Relaxed structures from a DFT study of B substituting for Si at the coincidence interface of B20 CoSi(001) with Ti-terminated TiN(111)

They can include metastable forms and reference structures, such as a clean host or a free molecule. Learned potentials proposed many of the starting structures, and made any amorphous part.

A periodic cell (BCo72N45Si71Ti60), relaxed in r2SCAN with the first 54 atoms held:
249
Lattice="8.7644 0 0 -4.3822 13.1466 0 -0.7296 0.1152 23.0593" pbc="T T T"
N 1.45 0.997 18.618
N 7.294 0.954 18.637
N 2.917 3.534 18.581
N 0.014 3.611 18.566
N 5.823 3.569 18.634
N -1.472 6.168 18.585
N 1.44 6.208 18.599
N 4.365 6.162 18.616
N 4.38 0.949 18.683
N -2.945 8.817 18.679
N -0.006 8.824 18.674
N 2.901 8.774 18.662
N -1.475 11.44 18.699
N -4.361 11.509 18.673
N 1.457 11.472 18.734
Ti 2.895 5.268 19.647
Ti -1.435 2.768 19.661
Ti -1.472 7.897 19.737
Ti 2.973 10.552 19.706
Ti 0.004 0.122 19.779
Ti 2.877 0.099 19.753
Ti 4.371 2.693 19.843
Ti 1.453 2.789 19.82
Ti 5.835 5.296 19.815
Ti -0.015 5.352 19.8
Ti 4.337 7.865 19.83
Ti -2.953 10.542 19.849
Ti 1.444 7.903 19.906
Ti -0.01 10.596 19.942
Ti 1.472 13.241 19.915
Co -0.924 4.048 21.729
Co 3.558 4.154 21.725
Si 2.731 1.835 21.796
Si -1.687 6.347 21.818
Si 2.69 6.474 21.803
Si 6.923 1.785 21.872
Co -0.784 8.612 21.863
Co 3.519 8.699 21.856
Co -0.718 12.825 21.891
Co 3.406 12.785 21.879
Si -1.666 10.73 22
Si 2.469 10.727 22.034
Si 1.313 4.169 22.196
Si -3.056 12.839 22.184
Si 5.69 4.057 22.405
Si -3.041 8.518 22.393
Co 0.435 1.923 22.494
Co 0.453 6.366 22.608
Co 4.849 6.366 22.59
Si 1.326 8.508 22.609
Co 4.795 1.92 22.721
Co -3.926 10.729 22.677
Si 1.307 12.811 22.71
Co 0.402 10.696 22.89
Co -1.027 5.248 0.846
Co 3.337 5.256 0.804
Co 3.314 0.832 0.854
Co 7.767 0.872 0.943
Si -0.125 3.098 0.879
Si 4.193 3.121 0.891
Si 4.252 7.512 0.935
Si -0.154 7.492 0.951
Co -1.058 9.608 0.976
Co 3.355 9.644 1.016
Si 4.258 11.863 1.024
Si -0.192 11.88 1.055
Si 1.215 0.906 1.697
Si 1.219 5.279 1.672
Si 5.592 5.288 1.669
Si 5.579 0.917 1.779
Co 2.087 3.036 1.764
Co 6.488 3.047 1.783
Co -2.296 7.43 1.811
Co 2.099 7.426 1.815
Si -3.174 9.675 1.774
Si 1.209 9.661 1.865
Co -2.302 11.813 1.877
Co 2.098 11.819 1.908
Co -0.1 3.969 3.038
Co 4.275 3.973 3.033
Si 3.39 1.731 3.12
Si 7.792 1.737 3.141
Si -0.977 6.1 3.101
Si 3.41 6.103 3.098
Co -0.116 8.333 3.119
Co 4.279 8.346 3.112
Co -0.112 12.745 3.145
Co 4.287 12.748 3.138
Si -0.988 10.49 3.201
Si 3.415 10.501 3.214
Si 2.033 3.915 3.902
Si 6.419 3.918 3.908
Co 1.169 1.768 3.997
Co 5.541 1.772 4.001
Co 1.161 6.156 3.972
Co 5.541 6.154 3.972
Si -2.345 8.295 3.968
Si 2.041 8.293 3.975
Si -2.355 12.679 3.997
Si 2.033 12.683 4.013
Co -3.217 10.537 4.06
Co 1.157 10.539 4.067
Co -1.028 5.236 5.239
Co 3.355 5.23 5.235
Co 3.355 0.85 5.288
Co 7.745 0.856 5.295
Si -0.157 3.09 5.291
Si 4.226 3.089 5.289
Si -0.155 7.473 5.343
Si 4.237 7.478 5.333
Co -1.034 9.616 5.332
Co 3.353 9.615 5.331
Si -0.161 11.852 5.394
Si 4.23 11.857 5.393
Co 2.09 3.026 6.146
Si 1.214 5.284 6.097
Si 5.612 5.271 6.094
Si 1.209 0.889 6.164
Si 5.61 0.889 6.161
Co 6.486 3.023 6.154
Co -2.295 7.426 6.198
Co 2.079 7.436 6.192
Si -3.164 9.667 6.206
Si 1.215 9.669 6.206
Co -2.298 11.794 6.267
Co 2.096 11.798 6.256
Co -0.099 3.97 7.384
Co 4.307 3.951 7.4
Si 3.403 6.104 7.445
Si 3.407 1.707 7.514
Si -0.979 6.094 7.537
Co -0.101 8.341 7.498
Co 4.289 8.343 7.496
Co -0.075 12.724 7.518
Co 4.287 12.732 7.526
Si 7.825 1.748 7.622
Si -0.978 10.486 7.635
Si 3.413 10.489 7.635
Co 5.6 1.767 8.35
Si 1.986 3.868 8.25
Si 6.494 3.906 8.277
Co 5.556 6.123 8.298
Co 1.128 6.151 8.338
Co 1.183 1.75 8.368
Si -2.322 8.26 8.373
Si 2.036 8.267 8.367
Si -2.367 12.656 8.412
Si 2.071 12.667 8.41
Co -3.232 10.517 8.499
Co 1.169 10.523 8.459
Co 3.326 5.179 9.473
Co 3.35 0.834 9.647
Si 4.259 3.074 9.657
Co -1.003 5.145 9.735
Co 7.746 0.781 9.794
Si 4.236 7.37 9.769
Co -0.992 9.528 9.771
Co 3.369 9.515 9.767
Si -0.125 7.365 9.986
Si -0.146 11.852 9.956
Si 4.242 11.727 10.167
Si 1.235 5.079 10.344
Si 5.39 5.152 10.334
Co 2.2 3.046 10.445
Si 1.219 0.985 10.513
Si 5.506 0.989 10.474
Co 6.433 3.128 10.473
Co -2.333 7.193 10.514
Co 2.114 7.233 10.513
Si 1.23 9.551 10.546
Si -3.148 9.425 10.558
Co -2.278 11.749 10.631
Co 1.999 11.852 10.637
B -0.187 3.577 10.829
Ti 4.39 2.688 12.431
Ti 2.921 5.347 12.418
Ti 2.891 0.103 12.496
Ti -0.041 5.391 12.524
Ti 4.362 8.028 12.46
Ti -1.506 8.062 12.535
Ti -0.014 10.634 12.537
Ti -4.398 13.141 12.517
Ti 1.376 2.733 12.556
Ti 7.321 2.702 12.589
Ti 1.444 8.027 12.631
Ti 2.9 10.58 12.566
Ti 5.89 5.392 12.661
Ti -2.952 10.664 12.703
Ti 1.48 13.168 12.695
N 4.379 4.46 13.63
N -0.019 1.799 13.723
N 2.912 1.843 13.655
N 5.822 1.829 13.725
N -1.45 4.44 13.706
N 1.448 4.503 13.662
N -0.028 7.132 13.697
N 2.915 7.109 13.689
N 5.822 7.163 13.706
N -1.482 9.771 13.738
N -0.028 12.368 13.713
N 4.356 9.724 13.759
N 1.446 9.765 13.779
N 2.926 12.321 13.786
N -2.931 12.402 13.762
Ti 2.929 3.601 14.845
Ti 1.453 0.967 14.917
Ti 4.357 0.968 14.935
Ti -0.018 3.607 14.937
Ti 5.823 3.57 14.889
Ti -1.47 6.226 14.912
Ti 1.457 6.22 14.875
Ti 4.354 6.216 14.878
Ti 2.914 8.844 14.944
Ti -2.939 8.851 14.945
Ti -0.029 8.862 14.942
Ti 7.304 0.947 14.95
Ti -1.449 11.495 14.954
Ti 1.432 11.464 14.963
Ti 4.355 11.492 14.988
N 1.466 2.716 16.149
N 4.367 2.708 16.143
N 2.914 5.339 16.125
N 5.825 5.343 16.146
N -0.009 5.355 16.149
N -0.006 0.082 16.195
N 7.287 2.71 16.157
N -1.478 7.971 16.186
N 1.442 7.975 16.187
N 4.367 7.964 16.176
N -2.928 10.595 16.219
N -0.016 10.595 16.225
N 2.906 10.584 16.213
N -1.462 13.222 16.195
N 1.438 13.219 16.209
Ti 0.007 1.827 17.402
Ti 2.913 1.833 17.412
Ti 5.824 1.818 17.418
Ti 1.442 4.447 17.353
Ti 4.39 4.444 17.398
Ti -1.483 4.472 17.404
Ti -0.003 7.086 17.418
Ti 2.905 7.093 17.418
Ti 5.816 7.081 17.426
Ti -2.934 12.331 17.426
Ti -1.468 9.728 17.484
Ti 1.435 9.722 17.484
Ti 4.373 9.711 17.469
Ti 0.005 12.332 17.505
Ti 2.904 12.359 17.469

A slab (BCo72N45Si71Ti60, net moment 9.5 μB), relaxed in r2SCAN with the first 54 atoms held:
249
Lattice="8.7644 0 0 -4.3822 13.1466 0 0 0 34.04" pbc="T T F"
N 2.917 3.534 12.516
N 0.014 3.611 12.501
N -1.472 6.168 12.519
N 1.44 6.208 12.533
N 4.38 0.949 12.618
N 1.45 0.997 12.553
N 7.294 0.954 12.572
N 5.823 3.569 12.569
N 4.365 6.162 12.551
N -0.006 8.824 12.609
N 2.901 8.774 12.597
N 5.819 8.817 12.614
N -1.475 11.44 12.634
N 4.403 11.509 12.608
N 1.457 11.472 12.668
Ti 7.329 2.768 13.596
Ti 2.895 5.268 13.582
Ti 2.973 10.552 13.641
Ti 0.004 0.122 13.714
Ti 2.877 0.099 13.688
Ti -0.015 5.352 13.735
Ti -1.472 7.897 13.672
Ti 5.854 0.094 13.85
Ti 4.371 2.693 13.777
Ti 1.453 2.789 13.754
Ti 5.835 5.296 13.75
Ti 1.444 7.903 13.841
Ti 4.337 7.865 13.765
Ti -2.953 10.542 13.784
Ti -0.01 10.596 13.877
Si 2.731 1.835 15.731
Co -0.924 4.048 15.664
Co 3.558 4.154 15.66
Si 2.69 6.474 15.738
Si 6.923 1.785 15.807
Si -1.687 6.347 15.753
Co -0.784 8.612 15.798
Co 3.519 8.699 15.791
Co -0.718 12.825 15.825
Co 3.406 12.785 15.813
Si -1.666 10.73 15.935
Si 2.469 10.727 15.968
Si 1.313 4.169 16.13
Si -3.056 12.839 16.119
Si 5.69 4.057 16.34
Si 5.723 8.518 16.328
Co 0.435 1.923 16.429
Co 0.453 6.366 16.543
Co 4.849 6.366 16.525
Si 1.326 8.508 16.544
Co 4.838 10.729 16.612
Si 1.307 12.811 16.645
Co 4.795 1.92 16.656
Co 0.402 10.696 16.824
Ti -0.01 0.081 6.525
Ti 2.912 0.08 6.527
Ti 5.834 0.082 6.527
Ti 1.451 2.716 6.506
Ti 4.373 2.715 6.508
Ti 7.296 2.717 6.51
Ti -0.01 5.357 6.502
Ti 2.911 5.357 6.504
Ti 5.835 5.36 6.505
Ti -1.471 7.991 6.52
Ti 1.449 7.992 6.52
Ti 4.374 7.991 6.52
Ti -2.931 10.608 6.531
Ti -0.01 10.608 6.534
Ti 2.912 10.61 6.536
N -0.01 1.831 7.635
N 2.915 1.831 7.636
N 5.833 1.831 7.638
N -1.472 4.468 7.623
N 1.453 4.468 7.624
N 4.373 4.469 7.624
N -0.011 7.105 7.639
N 2.912 7.104 7.637
N 5.833 7.106 7.642
N -1.47 9.73 7.661
N 1.451 9.73 7.662
N 4.371 9.729 7.66
N 2.91 12.35 7.658
N -2.928 12.35 7.658
N -0.009 12.35 7.66
Ti -0.012 3.582 8.833
Ti 2.917 3.58 8.838
Ti 5.832 3.575 8.835
Ti -1.471 6.214 8.844
Ti 1.453 6.214 8.834
Ti 4.37 6.211 8.841
Ti 4.373 0.946 8.862
Ti 7.293 0.949 8.858
Ti 1.454 0.953 8.853
Ti -2.93 8.847 8.875
Ti -0.011 8.845 8.874
Ti 2.909 8.843 8.872
Ti -1.464 11.472 8.884
Ti 1.45 11.469 8.883
Ti 4.373 11.471 8.874
N -0.009 0.074 10.124
N 2.921 0.064 10.126
N 5.829 0.068 10.136
N 1.457 2.704 10.092
N 4.378 2.697 10.097
N 7.291 2.704 10.094
N -0.01 5.345 10.091
N 2.914 5.334 10.084
N 5.83 5.337 10.091
N -1.475 7.966 10.121
N 1.448 7.971 10.124
N 4.372 7.966 10.118
N -2.929 10.59 10.139
N 2.908 10.589 10.141
N -0.009 10.589 10.151
Ti 0.006 1.829 11.339
Ti 1.438 4.448 11.306
Ti 4.392 4.443 11.346
Ti -1.482 4.471 11.341
Ti 2.917 1.825 11.356
Ti 5.827 1.812 11.358
Ti -0.004 7.092 11.363
Ti 2.906 7.094 11.361
Ti 5.819 7.078 11.368
Ti -1.464 9.723 11.417
Ti 1.437 9.722 11.421
Ti 4.372 9.714 11.395
Ti -2.937 12.325 11.366
Ti 0.008 12.326 11.438
Ti 2.908 12.355 11.401
Co 2.56 0.957 17.849
Co -1.783 5.373 17.843
Co 2.592 5.375 17.804
Co 7.02 0.997 17.944
Si -0.875 3.222 17.88
Si 3.455 3.243 17.884
Si -0.893 7.611 17.941
Si 3.505 7.627 17.926
Co -1.81 9.733 17.966
Co 2.614 9.762 18.01
Si -0.922 12.006 18.042
Si 3.509 11.986 18.013
Si 0.465 1.039 18.706
Si 0.472 5.402 18.675
Si 4.84 5.404 18.676
Si 4.837 1.045 18.782
Co 1.346 3.157 18.761
Co 5.74 3.173 18.789
Co 1.356 7.539 18.81
Co 5.728 7.534 18.797
Si 4.841 9.793 18.771
Si 0.469 9.781 18.858
Co -3.04 11.931 18.86
Co 1.354 11.947 18.903
Co -0.845 4.1 20.044
Co 3.52 4.095 20.04
Si 2.645 1.865 20.128
Si 7.047 1.87 20.144
Si -1.726 6.22 20.115
Si 2.66 6.221 20.11
Co -0.864 8.453 20.106
Co 3.532 8.459 20.103
Co -0.861 12.879 20.132
Co 3.546 12.877 20.127
Si -1.729 10.615 20.185
Si 2.669 10.623 20.196
Si 1.287 4.048 20.922
Si 5.667 4.05 20.923
Co 0.417 1.916 21.01
Co 4.799 1.909 21.017
Co 0.414 6.277 20.988
Co 4.792 6.274 20.982
Si 1.293 8.41 20.969
Si 5.668 8.414 20.958
Co 4.8 10.669 21.027
Si -3.101 12.821 20.984
Si 1.289 12.806 21.009
Co 0.419 10.671 21.062
Co 2.605 0.992 22.294
Co 6.975 0.978 22.302
Si -0.906 3.236 22.321
Si 3.473 3.232 22.321
Co -1.786 5.362 22.268
Co 2.599 5.361 22.267
Si -0.912 7.598 22.331
Si 3.477 7.6 22.333
Co -1.792 9.741 22.303
Co 2.588 9.739 22.311
Si -0.898 11.989 22.37
Si 3.483 11.969 22.375
Si 0.459 5.416 23.13
Si 4.841 5.419 23.13
Si 0.463 1.044 23.154
Si 4.851 1.03 23.166
Co 1.333 3.185 23.196
Co 5.714 3.181 23.191
Co 1.332 7.56 23.2
Co 5.704 7.565 23.201
Si 0.477 9.798 23.184
Si 4.831 9.815 23.152
Co -3.051 11.955 23.217
Co 1.407 11.882 23.289
Co -0.855 4.115 24.469
Co 3.529 4.114 24.468
Si -1.751 6.248 24.537
Si 2.635 6.252 24.534
Co -0.869 8.492 24.471
Co 3.487 8.554 24.455
Co -0.84 12.87 24.488
Co 3.526 12.877 24.478
Si 2.641 1.869 24.551
Si 7.02 1.872 24.553
Si -1.754 10.634 24.553
B 2.683 10.563 24.568
Si 5.624 8.45 25.341
Si 1.264 8.452 25.335
Co 4.687 10.675 25.324
Co 0.389 1.9 25.371
Co 4.773 1.896 25.373
Si 1.269 4.054 25.355
Si 5.651 4.052 25.354
Co 0.385 6.284 25.358
Co 4.759 6.286 25.352
Co 0.388 10.666 25.369
Si -3.119 12.814 25.36
Si 1.298 12.788 25.372
Co 2.617 9.78 26.539
Co 2.626 0.964 26.65
Co -1.755 5.354 26.641
Co 2.628 5.357 26.636
Co -1.768 9.732 26.635
Co 7.008 0.973 26.652
Si -0.882 3.207 26.91
Si 3.499 3.206 26.909
Si -0.89 7.591 26.896
Si 3.485 7.616 26.867
Si -0.888 11.961 26.908
Si 3.484 11.972 26.88
Si 0.481 0.968 27.53
Si 4.866 0.969 27.53
Co 1.306 3.148 27.482
Co 5.686 3.149 27.48
Si 0.488 5.361 27.522
Si 4.864 5.358 27.516
Co 1.305 7.541 27.464
Co 5.671 7.537 27.46
Si 0.496 9.739 27.507
Si 4.838 9.742 27.488
Co -3.09 11.902 27.47
Co 1.3 11.908 27.49

A slab (BCo72N45Si71Ti60, net moment 8.5 μB), relaxed in r2SCAN with the first 54 atoms held:
249
Lattice="8.7644 0 0 -4.3822 13.1466 0 0 0 34.04" pbc="T T F"
N 2.917 3.534 12.516
N 0.014 3.611 12.501
N -1.472 6.168 12.519
N 1.44 6.208 12.533
N 4.38 0.949 12.618
N 1.45 0.997 12.553
N 7.294 0.954 12.572
N 5.823 3.569 12.569
N 4.365 6.162 12.551
N -0.006 8.824 12.609
N 2.901 8.774 12.597
N 5.819 8.817 12.614
N -1.475 11.44 12.634
N 4.403 11.509 12.608
N 1.457 11.472 12.668
Ti 7.329 2.768 13.596
Ti 2.895 5.268 13.582
Ti 2.973 10.552 13.641
Ti 0.004 0.122 13.714
Ti 2.877 0.099 13.688
Ti -0.015 5.352 13.735
Ti -1.472 7.897 13.672
Ti 5.854 0.094 13.85
Ti 4.371 2.693 13.777
Ti 1.453 2.789 13.754
Ti 5.835 5.296 13.75
Ti 1.444 7.903 13.841
Ti 4.337 7.865 13.765
Ti -2.953 10.542 13.784
Ti -0.01 10.596 13.877
Si 2.731 1.835 15.731
Co -0.924 4.048 15.664
Co 3.558 4.154 15.66
Si 2.69 6.474 15.738
Si 6.923 1.785 15.807
Si -1.687 6.347 15.753
Co -0.784 8.612 15.798
Co 3.519 8.699 15.791
Co -0.718 12.825 15.825
Co 3.406 12.785 15.813
Si -1.666 10.73 15.935
Si 2.469 10.727 15.968
Si 1.313 4.169 16.13
Si -3.056 12.839 16.119
Si 5.69 4.057 16.34
Si 5.723 8.518 16.328
Co 0.435 1.923 16.429
Co 0.453 6.366 16.543
Co 4.849 6.366 16.525
Si 1.326 8.508 16.544
Co 4.838 10.729 16.612
Si 1.307 12.811 16.645
Co 4.795 1.92 16.656
Co 0.402 10.696 16.824
Ti -0.01 0.081 6.525
Ti 2.912 0.08 6.527
Ti 5.834 0.082 6.527
Ti 1.451 2.716 6.506
Ti 4.373 2.715 6.508
Ti 7.296 2.717 6.51
Ti -0.01 5.357 6.502
Ti 2.912 5.357 6.504
Ti 5.835 5.36 6.505
Ti -1.471 7.991 6.52
Ti 1.449 7.992 6.52
Ti 4.374 7.991 6.52
Ti -2.931 10.608 6.531
Ti -0.011 10.607 6.534
Ti 2.913 10.61 6.536
N -0.01 1.831 7.635
N 2.916 1.831 7.636
N 5.833 1.831 7.638
N -1.472 4.468 7.623
N 1.453 4.468 7.624
N 4.373 4.469 7.624
N -0.011 7.105 7.639
N 2.912 7.104 7.637
N 5.833 7.106 7.642
N -1.47 9.73 7.661
N 1.451 9.73 7.662
N 4.371 9.729 7.66
N 2.91 12.35 7.658
N -2.928 12.35 7.658
N -0.009 12.35 7.66
Ti -0.012 3.582 8.833
Ti 2.917 3.58 8.838
Ti 5.832 3.575 8.835
Ti -1.471 6.214 8.845
Ti 1.453 6.214 8.834
Ti 4.37 6.211 8.841
Ti 4.373 0.946 8.862
Ti 7.293 0.949 8.858
Ti 1.454 0.953 8.853
Ti -2.93 8.847 8.875
Ti -0.011 8.845 8.874
Ti 2.909 8.843 8.872
Ti -1.464 11.472 8.884
Ti 1.45 11.469 8.883
Ti 4.373 11.471 8.874
N -0.009 0.074 10.124
N 2.921 0.064 10.126
N 5.829 0.068 10.136
N 1.457 2.704 10.092
N 4.378 2.697 10.097
N 7.291 2.704 10.094
N -0.01 5.345 10.091
N 2.914 5.334 10.084
N 5.83 5.337 10.091
N -1.475 7.966 10.121
N 1.448 7.971 10.124
N 4.372 7.966 10.118
N -2.929 10.59 10.139
N 2.908 10.589 10.141
N -0.009 10.589 10.151
Ti 0.006 1.829 11.339
Ti 1.438 4.448 11.306
Ti 4.392 4.443 11.346
Ti -1.482 4.471 11.341
Ti 2.917 1.825 11.356
Ti 5.827 1.812 11.358
Ti -0.004 7.092 11.362
Ti 2.906 7.094 11.361
Ti 5.819 7.078 11.368
Ti -1.464 9.723 11.417
Ti 1.437 9.722 11.421
Ti 4.372 9.714 11.395
Ti -2.937 12.325 11.366
Ti 0.008 12.326 11.438
Ti 2.908 12.355 11.401
Co 2.559 0.956 17.848
Co -1.782 5.375 17.843
Co 2.593 5.377 17.803
Co 7.02 0.997 17.944
Si -0.876 3.223 17.879
Si 3.455 3.244 17.882
Si -0.891 7.611 17.942
Si 3.506 7.628 17.927
Co -1.811 9.732 17.966
Co 2.616 9.763 18.012
Si -0.924 12.004 18.042
Si 3.509 11.986 18.013
Si 0.465 1.038 18.704
Si 0.473 5.403 18.675
Si 4.842 5.405 18.675
Si 4.835 1.045 18.78
Co 1.345 3.159 18.756
Co 5.74 3.173 18.788
Co 1.357 7.54 18.811
Co 5.728 7.535 18.801
Si 4.841 9.794 18.774
Si 0.469 9.78 18.858
Co -3.043 11.929 18.861
Co 1.355 11.947 18.904
Co -0.843 4.098 20.044
Co 3.521 4.1 20.034
Si 2.643 1.866 20.117
Si 7.047 1.872 20.144
Si -1.723 6.219 20.116
Si 2.663 6.225 20.11
Co -0.864 8.451 20.107
Co 3.539 8.46 20.107
Co -0.87 12.879 20.127
Co 3.547 12.88 20.128
Si -1.734 10.611 20.187
Si 2.673 10.626 20.2
Si 1.291 4.049 20.917
Si 5.667 4.05 20.923
Co 0.429 1.914 21.012
Co 4.783 1.913 21.005
Co 0.417 6.275 20.987
Co 4.796 6.274 20.984
Si 1.295 8.409 20.972
Si 5.673 8.414 20.965
Co 0.408 10.664 21.048
Si -3.103 12.815 20.988
Si 1.281 12.819 21
Co 4.805 10.679 21.05
Co 2.59 0.979 22.292
Co 6.994 0.992 22.29
Si -0.903 3.231 22.317
Si 3.478 3.236 22.315
Co -1.78 5.359 22.268
Co 2.602 5.363 22.266
Si -0.903 7.595 22.337
Si 3.484 7.596 22.339
Co -1.788 9.743 22.314
Co 2.606 9.74 22.305
Si -0.918 11.982 22.363
Si 3.493 12.002 22.382
Si 4.852 1.037 23.147
Si 0.465 5.412 23.132
Si 4.848 5.412 23.132
Si 0.465 1.043 23.171
Co 1.339 3.182 23.18
Co 5.719 3.178 23.187
Co 1.335 7.55 23.206
Co 5.718 7.554 23.205
Si 0.468 9.792 23.167
Si 4.853 9.808 23.17
Co 1.341 11.942 23.22
Co -3.04 11.991 23.308
Si 2.62 1.844 24.532
Si 7.028 1.854 24.541
Co -0.851 4.102 24.466
Co 3.531 4.099 24.46
Si -1.738 6.235 24.542
Si 2.644 6.234 24.544
Co -0.847 8.484 24.481
Co 3.54 8.484 24.485
Co -0.848 12.878 24.465
Co 3.605 12.865 24.535
Si 2.654 10.629 24.556
Si -1.735 10.651 24.583
Si 1.273 4.03 25.348
Co 0.389 1.883 25.358
Co 4.768 1.878 25.356
Si 5.653 4.033 25.351
Co 0.395 6.261 25.366
Co 4.778 6.261 25.363
Si 1.282 8.416 25.366
Si 5.663 8.42 25.36
Co 0.405 10.645 25.377
Co 4.788 10.687 25.354
B -3.211 12.783 25.383
Si 1.285 12.8 25.359
Co 2.562 0.882 26.548
Co 6.999 0.961 26.639
Co -1.75 5.327 26.644
Co 2.636 5.321 26.641
Co -1.741 9.711 26.646
Co 2.647 9.717 26.65
Si 3.484 3.147 26.884
Si -0.891 3.182 26.888
Si -0.869 7.563 26.914
Si 3.511 7.564 26.904
Si -0.87 11.956 26.888
Si 3.495 11.965 26.883
Co -3.07 11.914 27.349
Si 0.477 0.909 27.439
Si 4.834 0.942 27.508
Co 1.3 3.098 27.458
Co 5.671 3.118 27.478
Si 0.496 5.32 27.524
Si 4.869 5.329 27.522
Co 1.319 7.5 27.484
Co 5.697 7.508 27.481
Si 0.499 9.714 27.54
Si 4.886 9.729 27.511
Co 1.31 11.891 27.489
